V8CrFe3 (C2/m)

V8CrFe3 was modelled from V2Cr (Fmmm; itself a constructed crystal) by replacing 75% of the Cr by W in an ordered pattern, then replacing W by Fe.

Structure relaxed by PBEsol in our DFT code. Relaxed separately: the machine-learned potential MACE-MPA-0.

Computing times, on virtual CPUs of a shared AMD EPYC server
Method | k-points | One run
PBEsol (our DFT code) | 7×7×5 | 92 s on 2 CPUs
r2SCAN (VASP) | 7×7×5 | not given
OFR2 (VASP) | 7×7×5 | not given
MACE-MPA-0 | n/a | under 1 s on 1 CPU
PBEsol+DMFT (w2dynamics) | 8×8×6 | not given
One run is the wall time to compute the 12-atom cell from scratch, at fixed geometry with those k-points, plus any analysis of its bands, orbitals and charges, which differs between methods. DMFT's k-points and times are for primitive cells, which can have fewer atoms, and one run covers its bands and all the iterations of its loop.

The density of states is a broadened average over interpolated bands, and can be 20% or more from the value at the Fermi level itself. Bulk V8CrFe3 was computed with parallel spins. At its relaxed geometry under PBEsol, one antiparallel start ends within 15 meV per magnetic atom, so the true order is left open.

The crystal is monoclinic, C2/m (No. 12), with a = 8.238 Å, b = 5.790 Å, c = 6.351 Å, β = 108.9°. Its sites are V 8j (0.081, 0.252, 0.324), 4i (0.168, 0, 0.675), 4i (0.330, 0, 0.323); Fe 2a (0, 0, 0), 4e (1/4, 1/4, 0); Cr 2b (0, 1/2, 0).

At 0 K, PBEsol finds no imaginary vibration at the zone centre.

Property | PBEsol | MACE-MPA-0
Formation energy (eV/atom) | −0.102 | −0.066
Spin moment per atom (μB) | 0.14 | n/a
Volume per atom (Å³) | 11.94 | 12.56
Bulk modulus (GPa) | n/a | 169
Density of states within 0.4 eV of E_F (states/eV per atom) | 1.00 | n/a
Highest phonon at Γ (cm⁻¹) | 344 | 247

It has no band gap in PBEsol, and the states at the Fermi level are mainly V d and Fe d. The hybrid HSE06 in our DFT code has no result, as its electronic state failed the program's own checks. The hybrid HSEsol in our DFT code has no result, as its electronic state failed the program's own checks. Dynamical mean-field theory (PBEsol+DMFT in w2dynamics; U = 4.5 eV and J = 0.7 eV on Cr d; U = 6.6 eV and J = 0.82 eV on Fe d; U = 4.9 eV and J = 0.64 eV on V d) describes the paramagnet at 600 K. Such results depend on U and J. The paramagnet is a Fermi liquid. It has a mass enhancement of 1.4 and no large unscreened d moment.